Relaxed point defects in Fe6GaGe (Fm-3m)

Each is one defect in a periodic cell, named by the atoms that it adds and removes. Nearby atoms may have rearranged, and its site needn't be the most stable one. Unless it was free, the lattice is the bulk crystal's, which may come from another functional.

One interstitial H atom (Fe48Ga8Ge8H, net moment 119.6 μB), relaxed in r2SCAN with the lattice free:
65
Lattice="7.3018 0 -7.3018 -7.3018 -7.3018 0 0 7.3018 -7.3018" pbc="T T T"
Fe 1.825 1.834 -14.581
Ge -0.001 0.008 -10.968
Fe 1.825 1.834 -10.967
Ge 3.651 3.66 -10.968
Fe 5.476 5.485 -10.968
Fe 1.825 -3.604 -9.142
Fe -0.002 -1.815 -9.142
Fe -1.824 0.007 -9.142
Fe 1.825 0.009 -9.142
Fe -3.614 1.834 -9.142
Fe 0 1.834 -9.142
Fe 3.65 1.834 -9.142
Fe 7.264 1.834 -9.142
Fe 1.825 3.66 -9.142
Fe 5.474 3.662 -9.142
Fe 3.652 5.484 -9.142
Fe 1.825 7.273 -9.142
Ge -0.006 -3.637 -7.311
Fe -1.826 -1.816 -7.316
Fe 1.825 -1.815 -7.315
Ge -3.646 0.004 -7.311
Ga -0.001 0.009 -7.317
Ge 3.651 0.008 -7.316
Fe -1.824 1.834 -7.315
Fe 1.825 1.834 -7.317
Fe 5.474 1.834 -7.315
Ge -0.001 3.66 -7.316
Ga 3.651 3.66 -7.317
Fe 1.825 5.484 -7.315
Fe -0.002 -5.467 -5.49
Fe -1.826 -3.641 -5.491
Fe 1.825 -3.64 -5.49
Fe -3.65 -1.816 -5.491
Fe -0.002 -1.816 -5.491
Fe 3.651 -1.816 -5.491
Fe -5.477 0.007 -5.49
Fe -1.826 0.008 -5.491
Fe 1.825 0.007 -5.493
Fe 5.476 0.008 -5.491
Fe -3.649 1.834 -5.49
Fe -0.002 1.834 -5.493
Fe 3.652 1.834 -5.493
Fe -1.826 3.661 -5.491
Fe 1.825 3.662 -5.493
Fe -0.001 5.485 -5.491
Fe -1.824 -5.467 -3.668
Ge -3.646 -3.637 -3.671
Ga -0.001 -3.642 -3.666
Fe -5.477 -1.815 -3.668
Fe -1.826 -1.816 -3.667
Fe 1.825 -1.818 -3.668
Ga -3.651 0.009 -3.666
Ge -0.006 0.004 -3.671
Ga 3.654 0.006 -3.669
Fe -1.828 1.834 -3.668
Fe 1.825 1.834 -3.703
Ga -0.004 3.663 -3.669
H -5.477 -5.467 -1.84
Fe -1.824 -3.64 -1.841
Fe -3.649 -1.815 -1.841
Fe -0.002 -1.818 -1.841
Fe -1.828 0.007 -1.841
Ga -3.648 -3.639 -0.012
Fe -1.826 -1.816 -0.014
Ga -0.004 0.006 -0.012
